Relaxed crystal structures

La4AgO7 (C2/m), relaxed in HSE06:
{"group": "C2/m", "cell": {"a": 13.316, "b": 4.154, "c": 9.409, "beta": 133.53}, "sites": [["Ag", "2a", 0, 0, 0], ["La", "4i", 0.2495, 0, 0.8395], ["La", "4i", 0.4152, 0, 0.609], ["O", "2b", 0, 0.5, 0], ["O", "4i", 0.092, 0, 0.8863], ["O", "4i", 0.2027, 0, 0.5525], ["O", "4i", 0.365, 0, 0.3075]]}

Be4TeO7 (F-43m), relaxed in HSE06:
{"group": "F-43m", "cell": {"a": 7.564}, "sites": [["Be", "16e", 0.3731, 0.3731, 0.3731], ["Te", "4a", 0, 0, 0], ["O", "4c", 0.25, 0.25, 0.25], ["O", "24f", 0.2528, 0, 0]]}

Mg4TeO7 (F-43m), relaxed in HSE06:
{"group": "F-43m", "cell": {"a": 8.563}, "sites": [["Mg", "16e", 0.3732, 0.3732, 0.3732], ["Te", "4a", 0, 0, 0], ["O", "4c", 0.25, 0.25, 0.25], ["O", "24f", 0.228, 0, 0]]}

La4AgO7 (P-1), relaxed in HSE06:
{"group": "P-1", "cell": {"a": 6.993, "b": 8.287, "c": 9.544, "alpha": 89.06, "beta": 130.62, "gamma": 72.18}, "sites": [["Ag", "1a", 0, 0, 0], ["Ag", "1c", 0, 0.5, 0], ["La", "2i", 0.4961, 0.865, 0.8448], ["La", "2i", 0.5007, 0.3785, 0.837], ["La", "2i", 0.832, 0.793, 0.6011], ["La", "2i", 0.8171, 0.2837, 0.6061], ["O", "2i", -0.0143, 0.2547, -0.0545], ["O", "2i", 0.1521, 0.9239, 0.8674], ["O", "2i", 0.2068, 0.4828, 0.9057], ["O", "2i", 0.4301, 0.8948, 0.5724], ["O", "2i", 0.389, 0.402, 0.5435], ["O", "2i", 0.7222, 0.8234, 0.284], ["O", "2i", 0.7376, 0.3111, 0.3203]]}
